Relaxed structures: amorphous SiO2/HfO2 with an oxide layer of 75% La and 25% Ge

Each slab has the added oxide between SiO2 below and HfO2 above. Learned potentials melted, quenched and relaxed it. DFT then relaxed only its middle, for up to 12 steps.

A slab (Ge2Hf24La6O109Si24), relaxed in r2SCAN:
165
Lattice="10.5 0 0 0 10.5 0 0 0 29" pbc="T T F"
O 7.79 6.24 5.022
O 10.41 6.859 5.012
O 4.939 6.402 5.074
O 6.233 4.165 5.247
O 9.533 4.225 5.352
O 2.525 7.428 5.397
O 0.733 9.463 5.383
O 2.498 0.951 5.562
O 7.831 2.153 5.644
Si 6.339 5.727 5.577
Si 9.263 5.832 5.604
O 10.414 1.648 5.668
Si 0.988 7.881 5.732
O 5.089 1.95 5.806
Si 1.001 0.464 6.01
Si 6.422 2.822 6.114
Si 9.294 2.764 6.078
Si 3.802 6.824 6.189
Si 3.625 1.691 6.473
O 2.949 3.075 6.96
O 3.467 5.588 7.222
O 6.349 5.993 7.184
O 9.305 6.053 7.229
O 4.55 7.909 7.154
O 0.857 7.606 7.335
O 0.977 0.293 7.615
O 1.061 4.887 7.571
O 3.947 0.714 7.707
O 9.174 3.035 7.701
O 6.599 3.22 7.701
O 7.126 8.416 7.659
Si 2.572 4.368 7.834
Si 5.906 7.375 7.889
Si 0.24 6.236 7.964
O 9.079 9.995 8.347
O 6.504 0.295 8.452
Si 0.066 10.092 8.646
Si 7.905 3.385 8.678
Si 7.565 9.588 8.678
Si 4.929 0.52 9.03
O 2.842 3.93 9.316
O 8.419 4.699 9.398
O 5.653 6.932 9.441
O 0.237 6.788 9.508
O 4.258 9.756 9.842
O 7.626 2.337 9.897
O 5.083 1.796 10.034
O 0.416 9.583 10.037
O 7.735 9.047 10.204
O 5.958 4.36 10.33
Si 0.539 7.997 10.581
Si 6.236 2.773 10.672
Si 6.138 5.957 10.677
Si 2.473 4.291 10.866
O 2.088 8.218 10.908
O 0.903 4.491 11.02
O 3.234 5.72 11.013
O 7.646 6.554 11.046
Si 3.355 9.308 11.178
La 9.322 4.736 11.53
Si 8.091 8.099 11.53
O 9.799 7.844 11.605
O 2.968 2.973 11.679
O 2.878 0.212 11.788
O 5.428 6.136 12.116
O 4.156 8.256 12.103
O 6.623 2.722 12.216
Si 3.863 6.595 12.261
O 0.883 1.605 12.6
Si 2.518 1.648 12.555
O 7.49 8.502 12.897
O 8.632 1.22 13.184
Si 7.125 1.772 13.507
O 3.02 6.208 13.512
O 9.63 3.727 13.562
O 5.919 0.719 13.667
Ge 10.127 2.033 13.755
O 3.261 1.755 13.943
O 6.946 2.675 14.848
La 5.859 9.137 14.861
Hf 4.844 2.081 15.163
O 0.002 1.835 15.407
La 2.696 5.348 15.608
O 3.865 7.995 15.577
O 4.218 3.779 15.819
O 7.707 9.353 15.859
La 8.977 3.858 16.139
La 9.339 7.948 16.122
O 1.06 8.961 16.143
O 4.635 0.535 16.286
O 0.527 5.401 16.377
O 8.012 5.914 16.465
Ge 2.638 8.47 16.67
La 0.709 0.745 17.588
O 2.598 6.964 17.686
O 9.123 1.996 17.892
O 2.894 9.595 18.03
O 2.739 1.809 18.059
O 6.133 1.85 18.165
O 5.932 7.069 18.235
O 9.362 9.744 18.151
O 2.589 4.607 18.283
O 6.004 4.59 18.314
O 9.463 4.557 18.349
O 9.58 7.085 18.257
O 6.092 9.817 18.323
Hf 4.422 0.675 18.431
Hf 0.726 5.73 18.479
Hf 7.679 5.919 18.532
Hf 7.748 0.581 18.598
Hf 4.342 5.799 18.696
O 0.717 2.091 19.634
Hf 2.515 3.087 19.692
Hf 9.501 3.129 19.785
Hf 6.074 3.18 19.783
O 0.954 7.284 19.808
Hf 6.008 8.459 19.772
Hf 9.597 8.52 19.767
Hf 2.502 8.575 19.859
O 4.327 2.077 19.977
O 4.155 7.313 19.99
O 7.782 7.381 19.953
O 7.798 1.991 20.1
O 0.774 4.559 20.193
O 7.755 4.586 20.218
O 0.826 9.786 20.186
O 4.257 9.881 20.2
O 4.311 4.585 20.262
O 7.836 9.851 20.252
O 2.542 3.433 21.892
O 6.04 3.432 21.891
O 9.541 3.433 21.893
O 2.539 8.683 21.893
O 6.041 8.683 21.895
O 9.541 8.683 21.895
O 2.542 0.708 22.087
O 6.044 0.707 22.087
O 9.541 0.707 22.092
O 2.544 5.958 22.085
O 6.041 5.957 22.088
O 9.542 5.956 22.091
Hf 0.793 4.844 22.376
Hf 4.292 4.843 22.376
Hf 7.79 4.844 22.376
Hf 0.792 10.093 22.379
Hf 4.292 10.095 22.377
Hf 7.791 10.094 22.381
Hf 2.543 2.18 23.475
Hf 6.042 2.178 23.475
Hf 9.541 2.179 23.476
Hf 2.543 7.428 23.475
Hf 6.041 7.428 23.477
Hf 9.543 7.428 23.477
O 0.792 3.47 23.846
O 4.291 3.472 23.848
O 7.788 3.471 23.847
O 0.792 8.718 23.849
O 4.288 8.722 23.847
O 0.792 1.031 23.902
O 4.293 1.032 23.901
O 7.791 1.031 23.906
O 0.795 6.279 23.901
O 4.292 6.281 23.904
O 7.79 6.282 23.901
O 7.791 8.721 23.852

A slab (Ge2Hf24La6O109Si24), relaxed in r2SCAN:
165
Lattice="10.5 0 0 0 10.5 0 0 0 29" pbc="T T F"
O 7.074 5.351 5.036
O 8.519 3.264 5.107
O 4.987 6.878 5.196
O 9.658 9.838 5.227
O 0.181 1.954 5.375
O 0.359 4.674 5.388
O 10.15 7.222 5.399
O 5.812 2.971 5.474
O 3.707 4.437 5.511
O 2.232 6.563 5.466
O 7.643 7.976 5.476
Si 7.146 3.866 5.704
Si 6.57 6.749 5.686
Si 9.993 3.36 5.798
Si 3.713 6.039 5.859
Si 9.18 8.419 5.903
Si 0.029 0.477 6.027
Si 0.732 6.16 5.967
O 3.584 1.677 6.119
Si 4.358 3.107 6.208
O 1.559 10.446 6.235
Si 2.772 0.63 7.077
O 7.267 3.893 7.329
O 6.54 6.491 7.275
O 9.819 3.483 7.41
O 9.779 0.637 7.471
O 3.912 6.239 7.463
O 9.44 8.628 7.522
O 0.684 6.24 7.597
O 3.672 9.899 7.679
O 4.418 3.445 7.778
O 2.139 1.494 8.306
Si 8.556 4.02 8.284
Si 5.299 6.483 8.286
Si 9.726 9.904 8.548
O 8.817 5.601 8.607
Si 10.316 6.171 8.96
O 5.087 7.894 9.045
Si 4.069 9.193 9.1
Si 4.835 3.613 9.301
O 5.368 5.207 9.364
O 0.615 10.152 9.418
O 8.476 10.096 9.514
Si 1.261 1.195 9.661
O 5.739 2.315 9.653
O 8.217 3.329 9.67
O 0.168 7.631 9.695
O 2.775 8.642 9.898
O 4.908 10.278 9.925
O 0.159 2.237 10.039
O 0.301 5.105 10.139
O 3.652 3.57 10.447
Si 5.575 1.042 10.657
Si 1.41 8.191 10.68
O 2.359 1.219 10.872
Si 8.305 10.214 11.116
O 6.966 0.603 11.304
O 7.164 6.309 11.443
O 1.904 6.708 11.367
Si 3.308 2.35 11.546
La 9.19 2.913 11.555
Si 0.603 5.747 11.613
O 8.363 8.705 11.652
La 4.895 6.036 11.815
O 4.651 1.519 11.883
O 9.364 0.548 11.992
O 1.107 8.982 12.033
O 9.779 6.53 12.076
Si 8.253 7.143 12.203
O 5.618 4.18 12.677
O 0.803 4.561 12.713
O 2.76 2.987 12.896
O 5.196 7.914 13.198
O 3.121 5.607 13.591
Si 2.201 4.314 13.662
O 8.117 7.408 13.776
La 9.895 9.474 13.766
La 3.002 8.456 13.899
O 8.113 3.31 14.049
Hf 6.275 3.874 14.426
O 7.49 9.881 14.46
Hf 6.466 8.238 14.735
O 1.508 10.105 14.739
O 5.362 2.107 14.992
O 1.647 3.789 15.105
O 10.442 6.146 15.241
O 9.912 1.233 15.308
O 6.517 5.742 15.255
La 9.762 4.099 15.591
La 7.683 1.164 15.841
O 4.726 8.735 15.767
O 2.278 7.79 15.886
O 10.191 8.887 16.346
Hf 0.75 0.249 16.454
O 3.92 3.91 16.482
O 7.528 7.688 16.54
Ge 5.087 2.599 16.715
O 6.71 3.278 16.718
Si 7.096 6.087 16.751
Hf 0.674 7.045 16.773
Ge 2.237 3.64 16.935
O 1.614 2.012 17.173
O 8.44 5.293 17.212
O 1.159 4.979 17.44
Hf 3.502 8.578 17.39
O 6.963 10.224 17.463
O 5.917 6.093 17.82
O 2.378 10.166 17.796
O 9.57 0.287 17.934
O 4.69 1.402 17.894
Hf 8.598 8.9 17.882
O 2.405 7.095 18.269
O 9.77 7.236 18.342
O 9.459 3.351 18.799
O 2.752 3.479 18.837
O 4.863 8.621 18.869
Hf 2.682 1.393 19.168
Hf 9.327 5.353 19.162
Hf 6.008 10.357 19.218
Hf 2.465 5.453 19.397
O 7.331 8.592 19.423
Hf 9.484 1.577 19.562
Hf 5.967 6.995 19.598
O 0.852 0.94 19.937
O 7.69 0.743 19.986
O 7.636 5.797 20.009
O 4.188 0.473 20.06
O 0.632 5.528 20.075
O 4.29 5.886 20.053
O 2.47 1.913 21.688
O 5.975 1.91 21.687
O 9.472 1.913 21.691
O 2.469 7.164 21.689
O 5.974 7.16 21.684
O 9.475 7.161 21.684
O 2.473 4.634 21.884
O 5.973 4.633 21.877
O 9.473 4.633 21.886
O 2.472 9.886 21.886
O 5.974 9.882 21.88
O 9.472 9.884 21.881
Hf 0.721 0.5 22.173
Hf 4.223 0.498 22.17
Hf 7.723 0.499 22.171
Hf 0.723 5.749 22.173
Hf 4.223 5.748 22.169
Hf 7.723 5.747 22.167
Hf 2.473 3.161 23.273
Hf 5.972 3.162 23.27
Hf 9.472 3.162 23.277
Hf 2.471 8.412 23.274
Hf 5.973 8.41 23.27
Hf 9.472 8.411 23.27
O 0.722 1.867 23.648
O 4.222 1.865 23.642
O 7.723 1.867 23.647
O 0.72 7.117 23.647
O 4.224 7.114 23.643
O 7.724 7.116 23.64
O 0.723 4.31 23.7
O 4.224 4.307 23.695
O 7.719 4.31 23.697
O 0.72 9.559 23.698
O 4.223 9.557 23.697
O 7.721 9.558 23.698

A slab (Ge2Hf24La6O109Si24), relaxed in r2SCAN:
165
Lattice="10.5 0 0 0 10.5 0 0 0 29" pbc="T T F"
O 1.726 0.815 5.129
O 8.563 4.352 5.183
O 4.494 1.259 5.328
O 8.873 7.211 5.262
O 9.904 9.843 5.25
O 7.326 1.817 5.453
O 9.898 2.016 5.487
O 2.766 3.223 5.51
O 5.592 3.574 5.734
Si 0.227 0.651 5.791
Si 2.967 1.622 5.821
Si 8.208 5.837 5.838
O 6.58 5.995 5.791
Si 8.563 2.838 5.868
Si 5.797 2.002 5.996
O 1.761 5.754 6.015
Si 9.53 8.482 6.078
Si 2.728 4.519 6.464
Si 5.654 4.928 6.599
O 0.451 7.987 6.632
O 4.114 5.325 6.725
Si 1.43 6.865 7.166
O 8.553 8.902 7.291
O 0.432 0.506 7.407
O 2.876 1.287 7.415
O 8.64 5.703 7.409
O 8.455 3.114 7.482
O 5.712 1.647 7.567
O 2.737 7.598 7.796
O 2.188 3.916 7.879
O 6.353 4.644 8.046
Si 7.969 4.474 8.256
Si 1.719 0.686 8.39
O 0.811 6.047 8.418
O 6.681 10.021 8.709
Si 8.082 9.222 8.788
Si 6.177 1.026 8.949
O 1.879 9.714 9.005
Si 1.629 4.825 9.154
Si 2.793 8.418 9.213
O 7.825 7.82 9.515
O 1.597 1.676 9.601
O 4.272 8.968 9.579
O 9.051 10.155 9.714
O 7.383 1.726 9.775
O 8.187 4.317 9.828
O 4.886 1.014 9.917
O 0.645 3.975 10.099
O 2.797 5.282 10.217
Si 8.572 0.956 10.578
O 2.352 7.714 10.63
Si 0.775 2.492 10.699
Si 4.418 10.167 10.663
O 9.802 1.908 10.815
O 10.052 7.028 10.857
Si 8.518 7.371 10.901
Si 7.946 4.574 11.417
O 7.513 6.153 11.403
O 3.088 0.018 11.469
Si 2.861 6.368 11.453
O 5.599 9.662 11.682
O 8.062 0.602 12.074
O 1.597 2.234 12.079
O 8.296 8.403 12.14
O 9.279 4.297 12.213
O 4.315 6.43 12.194
O 6.685 3.996 12.312
Si 2.215 0.781 12.614
Ge 6.51 0.268 12.745
O 1.881 6.242 12.769
La 0.204 8.095 12.751
O 5.663 1.736 12.992
O 0.986 10.283 13.008
La 6.289 7.489 13.061
Si 6.38 3.058 13.633
O 3.029 0.962 13.967
O 6.48 9.722 14.112
O 7.744 2.738 14.444
La 9.749 4.322 14.357
O 8.982 6.64 14.458
O 5.245 3.732 14.639
La 3.575 5.59 14.563
O 5.064 7.572 15.039
O 1.537 4.385 15.248
O 0.098 8.663 15.246
La 1.546 0.109 15.489
Ge 9.23 7.737 15.795
Hf 5.512 9.444 15.9
O 5.747 1.098 16.024
O 0.173 2.228 15.973
O 7.786 8.725 16.197
Si 1.457 3.187 16.345
O 2.758 2.21 16.363
O 8.725 4.403 16.425
Hf 4.72 2.694 16.541
O 3.531 9.434 16.485
La 8.22 1.929 16.74
O 3.801 4.673 16.8
O 9.339 7.137 17.517
O 6.414 3.598 17.679
O 6.135 9.709 17.825
O 1.115 10.017 17.846
O 1.32 3.839 17.863
O 1.541 6.947 17.967
Hf 8.068 5.028 18.106
O 6.869 6.75 18.133
Hf 2.678 8.773 18.225
O 8.868 0.027 18.311
Hf 7.899 8.66 18.303
Hf 2.813 5.387 18.372
O 4.588 1.911 18.549
O 3.987 7.16 18.512
O 8.942 3.036 18.688
Hf 5.433 0.04 19.515
O 9.498 5.321 19.509
Hf 0.136 6.962 19.471
O 3.679 9.85 19.481
Hf 0.024 10.283 19.478
Hf 5.616 3.301 19.567
Hf 0.135 3.487 19.551
O 4.295 4.89 19.629
Hf 5.551 6.679 19.608
O 9.339 8.487 19.759
O 0.857 1.619 19.945
O 6.801 5.014 20.032
O 1.482 5.176 20.037
O 1.386 8.62 20.033
O 6.501 8.617 20.02
O 6.635 1.62 20.119
O 0.201 3.365 21.695
O 5.45 3.365 21.701
O 0.199 6.866 21.696
O 5.448 6.867 21.701
O 0.198 10.364 21.696
O 5.447 10.366 21.702
O 2.729 3.366 21.894
O 7.978 3.366 21.898
O 2.727 6.865 21.895
O 7.976 6.869 21.899
O 2.726 10.366 21.895
O 7.975 10.367 21.898
Hf 1.615 1.616 22.179
Hf 6.864 1.617 22.186
Hf 1.616 5.114 22.179
Hf 6.866 5.116 22.185
Hf 1.614 8.615 22.179
Hf 6.862 8.617 22.188
Hf 4.201 3.364 23.285
Hf 9.453 3.365 23.283
Hf 4.199 6.864 23.285
Hf 9.452 6.866 23.282
Hf 4.198 10.365 23.286
Hf 9.451 10.365 23.282
O 0.246 1.617 23.65
O 3.054 1.616 23.708
O 5.495 1.615 23.658
O 8.306 1.617 23.711
O 0.247 5.114 23.65
O 3.055 5.115 23.709
O 5.496 5.115 23.655
O 8.308 5.118 23.71
O 0.247 8.616 23.653
O 3.054 8.616 23.707
O 5.494 8.616 23.66
O 8.307 8.618 23.711

A slab (Ge2Hf24La6O109Si24), relaxed in r2SCAN:
165
Lattice="10.5 0 0 0 10.5 0 0 0 29" pbc="T T F"
O 9.453 1.031 5.121
O 2.692 1.472 5.134
O 0.976 9.902 5.113
O 9.105 8.671 5.32
O 3.424 9.337 5.306
O 3.265 4.152 5.356
O 4.354 6.725 5.38
O 8.498 3.562 5.503
Si 9.963 10.041 5.633
Si 2.359 10.477 5.729
O 0.69 3.065 5.752
O 5.934 4.643 5.791
O 8.193 6.123 5.847
Si 9.647 2.476 5.916
Si 2.338 2.895 5.884
Si 4.397 5.188 5.994
Si 4.208 8.184 6.127
Si 7.524 4.675 6.231
O 5.645 8.907 6.405
Si 8.807 7.499 6.453
O 10.143 7.243 7.316
O 9.979 10.101 7.255
O 2.252 0.192 7.361
O 2.799 2.696 7.441
O 9.347 2.107 7.479
O 3.351 7.867 7.48
O 7.481 0.161 7.607
O 3.961 5.355 7.563
O 7.769 8.031 7.56
Si 6.704 9.219 7.59
O 7.533 4.379 7.818
Si 9.003 0.622 8.037
Si 2.952 1.328 8.305
Si 3.072 6.487 8.315
O 1.5 6.109 8.448
O 4.458 0.77 8.569
Si 10.478 6.562 8.752
O 5.82 8.897 8.962
O 9.4 5.437 9.145
Si 7.998 4.598 9.353
O 5.588 3.138 9.503
O 9.324 0.769 9.612
O 3.96 6.936 9.618
O 2.109 1.078 9.665
Si 5.287 1.662 9.778
Si 4.743 8.303 9.985
O 0.129 7.472 10.076
O 8.499 3.274 10.176
O 6.947 5.507 10.262
O 6.488 0.729 10.39
O 3.654 9.386 10.556
Si 9.298 1.976 10.709
Si 2.939 0.322 10.825
O 4.161 1.385 11.105
O 0.271 2.352 11.31
O 5.657 7.729 11.327
Si 6.049 5.999 11.513
O 2.317 7.09 11.633
Si 0.696 7.391 11.591
O 4.52 5.445 11.778
Si 6.941 0.763 11.946
O 8.491 1.296 11.984
O 2.033 0.446 12.171
O 0.298 8.761 12.253
O 0.143 6.106 12.481
O 6.934 9.734 12.516
Si 1.149 1.834 12.606
Si 3.399 6.334 12.568
O 6.07 1.769 12.861
O 6.811 5.926 12.908
O 2.426 2.664 13.179
Ge 5.564 8.7 13.163
Hf 4.191 1.469 13.347
O 4.19 7.428 13.516
O 2.532 5.384 13.587
O 4.397 9.996 13.562
O 0.089 1.528 13.756
La 9.697 9.835 13.8
Si 0.916 5.804 13.888
O 6.487 8.189 14.567
O 0.34 4.517 14.675
O 1.079 7.096 14.83
La 8.749 3.178 14.945
Hf 6.588 5.868 14.926
O 7.883 0.764 15.03
O 6.513 3.872 15.134
O 4.15 2.08 15.201
O 8.387 5.764 15.529
O 0.927 9.743 15.531
La 2.409 3.577 15.645
La 3.151 8.468 15.776
O 8.909 8.737 15.77
Hf 7.242 9.686 15.94
O 5.022 6.333 16.252
O 0.657 2.059 16.361
O 5.199 9.748 16.537
Ge 0.74 0.325 16.845
La 10.124 6.941 16.788
La 5.675 2.451 17.023
O 8.668 3.273 17.378
O 2.355 0.189 17.509
O 1.954 7.528 17.464
O 7.24 0.372 17.75
O 3.639 3.362 17.789
O 1.18 4.382 17.766
O 6.885 7.857 17.919
O 6.33 4.468 18
Hf 10.435 2.853 18.145
O 10.131 0.709 18.227
Hf 5.488 6.289 18.185
Hf 5.628 9.629 18.485
O 9.705 8.43 18.626
O 4.339 8.169 18.74
O 9.039 5.771 18.818
O 4.563 0.68 19.09
Hf 2.583 4.288 19.246
O 3.855 5.812 19.22
Hf 7.857 4.229 19.31
Hf 2.5 7.543 19.347
Hf 2.666 0.657 19.417
Hf 8.271 0.886 19.453
Hf 8.249 7.585 19.451
O 1.665 2.421 19.748
O 6.874 2.308 19.782
O 9.356 2.648 19.797
O 1.823 9.418 19.932
O 1.449 5.925 19.952
O 6.753 5.984 19.957
O 7.125 9.526 19.956
O 2.815 0.687 21.559
O 8.066 0.686 21.56
O 2.815 4.181 21.557
O 8.064 4.183 21.561
O 2.813 7.686 21.554
O 8.062 7.684 21.559
O 5.537 0.682 21.748
O 0.287 0.69 21.755
O 0.285 4.185 21.753
O 5.536 4.179 21.753
O 0.285 7.686 21.755
O 5.535 7.68 21.751
Hf 1.404 2.437 22.043
Hf 6.654 2.431 22.041
Hf 1.399 5.935 22.038
Hf 6.65 5.931 22.042
Hf 1.401 9.437 22.041
Hf 6.652 9.432 22.041
Hf 4.069 0.68 23.142
Hf 9.318 0.686 23.146
Hf 4.066 4.178 23.142
Hf 9.317 4.183 23.145
Hf 4.064 7.68 23.14
Hf 9.314 7.684 23.145
O 2.774 2.435 23.518
O 8.023 2.434 23.518
O 2.769 5.936 23.51
O 8.019 5.937 23.517
O 2.771 9.432 23.514
O 8.02 9.434 23.517
O 5.216 2.427 23.567
O 10.466 2.437 23.571
O 5.21 5.929 23.566
O 10.462 5.933 23.567
O 5.213 9.431 23.564
O 10.462 9.436 23.566

A slab (Ge2Hf24La6O109Si24), relaxed in r2SCAN:
165
Lattice="10.5 0 0 0 10.5 0 0 0 29" pbc="T T F"
O 9.097 1.572 5.02
O 8.231 4.339 5.109
O 7.171 6.848 5.11
O 8.261 9.441 5.166
O 0.413 10.182 5.41
Si 9.341 0.075 5.671
Si 8.939 3.014 5.812
O 5.529 4.785 5.781
Si 7.1 5.345 5.791
Si 7.196 8.347 5.798
O 5.653 8.899 5.816
O 3.192 10.084 5.761
O 5.599 0.946 5.995
O 2.897 3.779 6.234
O 10.487 3.394 6.323
Si 4.717 10.113 6.381
Si 1.708 10.411 6.393
O 1.726 1.472 6.832
O 7.702 2.66 6.836
Si 4.393 4.19 6.839
Si 1.526 3.075 6.897
Si 6.295 1.896 7.133
O 9.164 0.213 7.289
O 7.702 8.119 7.328
O 7.541 5.536 7.35
O 5.116 2.912 7.535
O 1.435 9.415 7.65
O 4.487 10.1 7.99
O 4.138 5.215 8.072
O 6.744 0.899 8.324
Si 7.386 6.855 8.294
O 1.603 3.578 8.43
Si 8.28 0.438 8.61
O 5.848 6.997 8.793
Si 1.472 9.597 9.277
O 9.053 1.621 9.425
Si 4.921 5.777 9.363
O 8.481 6.806 9.456
O 0.937 0.599 9.637
Si 4.377 10.117 9.601
O 8.14 9.748 9.709
O 2.969 9.345 9.88
Si 1.558 3.788 9.984
O 5.925 4.678 10.024
O 4.097 1.108 10.14
O 0.531 8.567 10.071
Si 10.307 1.446 10.434
O 1.378 5.334 10.371
O 3.837 6.298 10.425
O 5.631 9.537 10.445
O 2.977 3.31 10.595
O 0.338 2.983 10.714
Si 7.161 9.493 10.991
Si 8.496 6.782 11.075
Si 3.338 1.907 11.32
Si 2.539 5.948 11.341
Si 6.566 4.722 11.533
O 8.098 5.268 11.489
O 7.516 8.01 11.558
Si 0.593 8.1 11.647
O 9.932 6.983 11.74
O 9.824 0.851 11.845
O 2.057 7.402 11.888
O 2.027 1.352 12.061
O 7.422 0.061 12.236
O 6.544 3.225 12.166
O 5.783 5.762 12.417
O 4.358 1.911 12.586
O 2.773 5.05 12.64
O 0.516 9.206 12.762
Si 8.692 0.867 13.027
Si 5.582 2.627 13.32
O 4.527 8.891 13.361
La 0.617 3.413 13.452
La 2.483 10.03 13.506
O 8.824 2.405 13.555
La 4.346 6.571 13.787
O 6.27 1.532 14.292
O 0.565 5.425 14.349
O 5.097 3.77 14.373
O 8.787 0.05 14.457
La 6.055 9.673 14.743
O 2.242 2.613 15.109
O 6.152 7.234 15.19
O 2.101 7.813 15.18
Ge 1.562 6.175 15.5
O 0.974 0.045 15.67
O 3.87 10.024 15.734
La 7.698 2.662 15.83
O 3.157 5.367 15.785
O 8.655 8.146 15.93
O 10.111 3.135 16.034
Hf 3.872 3.542 15.969
O 8.319 5.285 16.072
Ge 7.524 6.83 16.165
Hf 9.49 9.897 16.274
Hf 2.387 9.242 16.683
Hf 1.146 1.992 16.803
O 7.55 0.168 17.001
O 0.762 6.042 17.048
O 5.634 3.215 17.087
O 2.94 2.693 17.551
Hf 9.708 4.554 17.567
O 0.368 8.838 17.621
O 10.032 0.908 17.702
O 6.882 7.122 17.814
O 2.861 7.711 18.002
O 2.12 0.209 18.12
O 8.047 3.65 18.178
O 0.746 3.506 18.31
O 5.001 10.148 18.712
Hf 1.063 7.11 18.806
O 4.306 4.779 18.931
O 9.647 6.246 18.921
Hf 7.006 10.439 18.938
Hf 6.124 3.573 19.008
O 8.89 9.308 19.204
Hf 0.218 10.33 19.219
La 4.66 6.988 19.334
Hf 2.586 3.647 19.368
Hf 8.022 7.234 19.466
Hf 3.517 0.613 19.569
O 4.306 2.343 19.694
O 6.829 1.741 19.778
O 1.775 5.514 19.863
O 6.734 5.528 19.914
O 1.629 1.7 19.988
O 6.581 8.642 19.986
O 1.331 8.807 19.992
O 2.898 0.11 21.567
O 8.15 0.117 21.573
O 2.9 3.614 21.568
O 8.15 3.607 21.573
O 2.899 7.111 21.572
O 8.149 7.112 21.573
O 0.371 0.111 21.762
O 5.622 0.113 21.763
O 0.372 3.613 21.765
O 5.622 3.611 21.766
O 0.371 7.112 21.766
O 5.623 7.111 21.767
Hf 1.486 1.862 22.049
Hf 6.739 1.862 22.059
Hf 1.487 5.363 22.054
Hf 6.736 5.361 22.056
Hf 1.487 8.862 22.052
Hf 6.737 8.863 22.054
Hf 4.15 0.11 23.152
Hf 9.402 0.111 23.157
Hf 4.15 3.61 23.155
Hf 9.402 3.611 23.157
Hf 4.151 7.11 23.156
Hf 9.401 7.111 23.156
O 2.856 1.863 23.522
O 8.107 1.865 23.536
O 2.856 5.362 23.529
O 8.107 5.363 23.529
O 2.856 8.866 23.527
O 8.107 8.865 23.527
O 0.05 1.86 23.578
O 5.297 1.859 23.581
O 0.048 5.362 23.58
O 5.298 5.36 23.581
O 0.048 8.862 23.58
O 5.297 8.861 23.578

A slab (Ge2Hf24La6O109Si24), relaxed in r2SCAN:
165
Lattice="10.5 0 0 0 10.5 0 0 0 29" pbc="T T F"
O 8.393 4.509 5.019
O 8.244 7.063 5.009
O 7.973 9.884 5.094
O 0.347 5.81 5.23
O 7.394 2.097 5.361
O 5.726 4.216 5.494
O 3.001 4.612 5.523
Si 9.213 5.822 5.545
O 9.852 1.128 5.697
Si 7.237 3.66 5.798
Si 8.248 0.815 5.87
O 0.649 3.451 5.941
Si 8.273 8.459 5.851
Si 1.443 4.853 6.034
O 4.195 2.248 6.13
Si 4.308 3.884 6.217
O 9.821 8.393 6.287
Si 0.405 1.994 6.577
O 1.873 1.411 6.828
O 1.326 9.439 7.097
Si 3.43 1.327 7.218
O 9.158 5.789 7.172
O 7.431 8.527 7.266
O 3.8 10.243 7.322
O 7.784 0.582 7.424
O 7.485 3.846 7.411
O 1.698 5.361 7.564
Si 0.031 8.687 7.69
O 4.382 4.26 7.821
O 3.086 7.684 7.885
Si 2.68 9.255 7.945
O 10.147 2.132 7.973
Si 8.338 4.94 8.268
Si 7.905 9.722 8.304
Si 1.965 6.646 8.503
O 0.535 7.417 8.56
O 9.495 9.501 8.634
O 3.798 1.893 8.69
Si 4.479 3.288 9.12
O 7.419 5.831 9.22
Si 10.351 2.955 9.334
O 9.299 4.165 9.314
O 1.326 3.563 9.526
O 6.907 9.682 9.545
O 2.577 9.665 9.591
O 5.967 2.985 9.678
O 2.253 6.072 9.964
O 3.705 3.968 10.384
Si 2.167 4.541 10.501
O 10.079 1.975 10.578
Si 7.434 6.028 10.847
O 6.587 7.388 11.009
Si 6.974 8.947 11.005
Si 6.411 3.183 11.218
O 0.565 9.839 11.153
Si 2.173 9.797 11.182
O 8.541 9.108 11.367
O 6.594 4.758 11.51
O 8.853 6.058 11.548
O 7.683 2.213 11.555
Si 9.266 2.084 11.95
O 1.756 4.526 12.034
O 6.03 9.691 12.037
O 2.685 0.616 12.098
O 2.656 8.557 12.104
Si 9.826 9.614 12.158
O 5.339 2.62 12.285
O 4.077 6.44 12.627
O 9.399 0.641 12.751
O 9.696 3.197 12.987
La 3.941 4.322 13.136
La 10.257 5.597 13.23
Si 3.097 7.507 13.246
La 6.314 0.819 13.422
O 10.169 8.667 13.367
Si 2.738 0.804 13.736
O 1.822 6.739 14.038
O 2.603 2.345 14.313
O 4.183 0.358 14.445
O 1.719 10.346 14.551
O 3.708 8.104 14.679
O 6.14 6.155 14.909
O 9.055 6.866 14.959
O 7.731 1.483 15.111
La 10.129 2.075 15.149
O 10.336 4.408 15.385
O 3.495 4.813 15.434
O 5.491 3.332 15.548
Ge 7.493 6.995 15.604
La 10.21 8.934 15.619
O 7.407 8.819 15.886
Hf 2.653 6.531 15.964
Hf 3.364 9.665 15.981
Hf 3.393 2.681 16.388
Hf 5.46 5.183 16.564
O 1.852 8.434 16.635
Hf 6.88 2.28 16.704
O 10.391 0.421 16.841
O 2.688 0.752 16.932
O 1.339 2.888 17.093
O 8.822 2.963 17.156
O 7.353 6.15 17.162
O 4.288 6.79 17.22
O 4.943 1.688 17.338
Hf 0.029 4.419 17.309
O 1.242 6.048 17.268
O 4.971 9.547 17.342
Ge 6.758 9.464 17.418
O 7.289 0.552 17.85
O 3.704 4.132 17.78
O 6.374 3.966 18.036
O 9.743 7.869 17.999
Hf 1.091 1.051 18.373
O 6.837 8.173 18.583
Hf 1.216 7.893 18.661
O 9.319 5.047 18.847
O 3.034 8.801 18.949
Hf 8.386 6.791 18.963
Hf 4.467 0.62 19.103
Hf 4.715 7.837 19.217
O 2.821 1.553 19.378
Hf 4.765 4.019 19.369
La 8.384 2.739 19.517
O 0.634 9.78 19.493
O 0.125 2.25 19.588
O 5.265 5.918 19.726
O 5.61 2.211 19.802
O 1.607 6.463 19.906
O 5.39 9.529 20.064
O 7.566 6.655 20.838
O 9.832 7.686 20.929
O 9.362 3.668 21.308
O 4.206 4.079 21.374
Hf 0.131 9.61 21.448
O 4.224 0.7 21.534
O 6.837 0.698 21.483
O 9.544 0.802 21.511
O 6.734 4.145 21.492
O 4.274 7.549 21.498
O 1.452 4.172 21.717
Hf 0.782 6.168 21.699
Hf 5.714 2.426 21.869
Hf 5.82 5.96 21.899
O 1.524 0.513 22.041
Hf 0.382 2.37 21.976
O 1.546 8.117 22.247
Hf 5.621 9.639 22.212
Hf 8.395 7.381 22.571
O 6.419 7.908 22.701
Hf 8.306 4.073 22.895
O 9.699 5.805 22.907
Hf 8.174 0.759 23.048
Hf 3 4.175 23.019
O 9.134 9.28 23.01
Hf 3.099 0.896 23.18
Hf 3.24 7.522 23.156
O 4.347 2.496 23.41
O 7.068 2.512 23.378
O 7.269 5.747 23.397
O 4.425 5.787 23.418
O 9.543 2.429 23.529
O 1.97 5.931 23.46
O 1.869 2.505 23.582
O 3.801 9.477 23.605
O 6.558 10.316 23.787
